Relaxed surfaces of BaSc2Te4 (Pnma)

Miller indices refer to the conventional cell with roughly a = 13.2 Å, b = 4.3 Å, c = 15.7 Å. A slab's termination, or an adsorbate's site, needn't be the most stable one. Unless it was free, the lattice is the bulk crystal's, which may come from another functional.

A (100) slab with CO added as an adsorbate (Ba8COSc16Te32), relaxed in r2SCAN with the first 42 atoms held:
58
Lattice="8.6197 0 0 0 15.6764 0 0 0 28.8982" pbc="T T F"
Ba 1.077 2.8 7.084
Ba 5.387 2.8 7.084
Te 3.232 5.38 7.2
Te 7.542 5.38 7.2
Te 3.232 0.305 8.094
Te 7.542 0.305 8.094
Te 1.077 9.009 8.514
Te 5.387 9.009 8.514
Sc 1.077 6.239 9.065
Sc 5.387 6.239 9.065
Sc 1.077 14.189 9.08
Sc 5.387 14.189 9.08
Te 3.232 12.335 9.415
Te 7.542 12.335 9.415
Te 1.077 3.361 10.354
Te 5.387 3.361 10.354
Sc 3.232 9.481 10.376
Sc 7.542 9.481 10.376
Te 3.232 6.666 11.031
Te 7.542 6.666 11.031
Sc 3.232 1.57 11.086
Sc 7.542 1.57 11.086
Te 1.077 15.32 11.613
Te 5.387 15.32 11.613
Te 1.077 10.166 12.476
Te 5.387 10.166 12.476
Ba 3.232 12.922 13.01
Ba 7.542 12.922 13.01
Ba 1.077 5.084 13.388
Ba 5.387 5.084 13.388
Te 3.232 2.328 13.922
Te 7.542 2.328 13.922
Te 3.232 7.482 14.785
Te 7.542 7.482 14.785
Sc 1.077 9.408 15.312
Sc 5.387 9.408 15.312
Te 1.077 14.504 15.367
Te 5.387 14.504 15.367
Sc 1.077 1.643 16.022
Sc 5.387 1.643 16.022
Te 3.232 11.199 16.044
Te 7.542 11.199 16.044
Te 1.103 4.487 16.979
Te 5.362 4.487 16.979
Sc 7.541 6.321 17.35
Sc 3.232 6.372 17.321
Sc 3.232 14.076 17.334
Sc 7.542 14.083 17.336
Te 3.232 1.167 17.885
Te 7.542 1.179 17.89
Te 1.087 8.141 18.32
Te 5.378 8.14 18.321
Te 1.076 13.216 19.196
Te 5.389 13.217 19.196
Ba 3.233 10.641 19.315
Ba 7.542 10.637 19.31
C 7.548 5.387 19.517
O 7.552 4.904 20.538

A (100) slab with CO added as an adsorbate (Ba8COSc16Te32), relaxed in r2SCAN with the first 42 atoms held:
58
Lattice="8.6197 0 0 0 15.6764 0 0 0 28.8982" pbc="T T F"
Ba 1.077 2.8 7.084
Ba 5.387 2.8 7.084
Te 3.232 5.38 7.2
Te 7.542 5.38 7.2
Te 3.232 0.305 8.094
Te 7.542 0.305 8.094
Te 1.077 9.009 8.514
Te 5.387 9.009 8.514
Sc 1.077 6.239 9.065
Sc 5.387 6.239 9.065
Sc 1.077 14.189 9.08
Sc 5.387 14.189 9.08
Te 3.232 12.335 9.415
Te 7.542 12.335 9.415
Te 1.077 3.361 10.354
Te 5.387 3.361 10.354
Sc 3.232 9.481 10.376
Sc 7.542 9.481 10.376
Te 3.232 6.666 11.031
Te 7.542 6.666 11.031
Sc 3.232 1.57 11.086
Sc 7.542 1.57 11.086
Te 1.077 15.32 11.613
Te 5.387 15.32 11.613
Te 1.077 10.166 12.476
Te 5.387 10.166 12.476
Ba 3.232 12.922 13.01
Ba 7.542 12.922 13.01
Ba 1.077 5.084 13.388
Ba 5.387 5.084 13.388
Te 3.232 2.328 13.922
Te 7.542 2.328 13.922
Te 3.232 7.482 14.785
Te 7.542 7.482 14.785
Sc 1.077 9.408 15.312
Sc 5.387 9.408 15.312
Te 1.077 14.504 15.367
Te 5.387 14.504 15.367
Sc 1.077 1.643 16.022
Sc 5.387 1.643 16.022
Te 3.232 11.199 16.044
Te 7.542 11.199 16.044
Te 1.077 4.495 16.977
Te 5.388 4.495 16.978
Sc 3.232 6.349 17.315
Sc 7.542 6.349 17.315
Sc 3.233 14.085 17.326
Sc 7.542 14.072 17.339
Te 3.232 1.174 17.885
Te 7.542 1.167 17.885
Te 1.078 8.136 18.308
Te 5.386 8.136 18.308
Te 1.082 13.217 19.194
Te 5.383 13.217 19.195
Ba 3.232 10.627 19.306
Ba 7.542 10.621 19.35
C 7.545 12.354 21.916
O 7.544 13.149 22.714

A (100) slab with CO added as an adsorbate (Ba8COSc16Te32), relaxed in r2SCAN with the first 42 atoms held:
58
Lattice="8.6197 0 0 0 15.6764 0 0 0 28.8982" pbc="T T F"
Ba 1.077 2.8 7.084
Ba 5.387 2.8 7.084
Te 3.232 5.38 7.2
Te 7.542 5.38 7.2
Te 3.232 0.305 8.094
Te 7.542 0.305 8.094
Te 1.077 9.009 8.514
Te 5.387 9.009 8.514
Sc 1.077 6.239 9.065
Sc 5.387 6.239 9.065
Sc 1.077 14.189 9.08
Sc 5.387 14.189 9.08
Te 3.232 12.335 9.415
Te 7.542 12.335 9.415
Te 1.077 3.361 10.354
Te 5.387 3.361 10.354
Sc 3.232 9.481 10.376
Sc 7.542 9.481 10.376
Te 3.232 6.666 11.031
Te 7.542 6.666 11.031
Sc 3.232 1.57 11.086
Sc 7.542 1.57 11.086
Te 1.077 15.32 11.613
Te 5.387 15.32 11.613
Te 1.077 10.166 12.476
Te 5.387 10.166 12.476
Ba 3.232 12.922 13.01
Ba 7.542 12.922 13.01
Ba 1.077 5.084 13.388
Ba 5.387 5.084 13.388
Te 3.232 2.328 13.922
Te 7.542 2.328 13.922
Te 3.232 7.482 14.785
Te 7.542 7.482 14.785
Sc 1.077 9.408 15.312
Sc 5.387 9.408 15.312
Te 1.077 14.504 15.367
Te 5.387 14.504 15.367
Sc 1.077 1.643 16.022
Sc 5.387 1.643 16.022
Te 3.232 11.199 16.044
Te 7.542 11.199 16.044
Te 1.078 4.495 16.978
Te 5.387 4.495 16.978
Sc 3.234 6.349 17.315
Sc 7.542 6.35 17.315
Sc 3.24 14.074 17.328
Sc 7.532 14.083 17.327
Te 3.232 1.168 17.884
Te 7.542 1.172 17.886
Te 1.077 8.138 18.297
Te 5.389 8.141 18.308
Te 1.08 13.238 19.188
Te 5.391 13.207 19.198
Ba 7.55 10.628 19.305
Ba 3.228 10.628 19.351
C 1.649 11.312 21.962
O 1.047 11.691 22.839
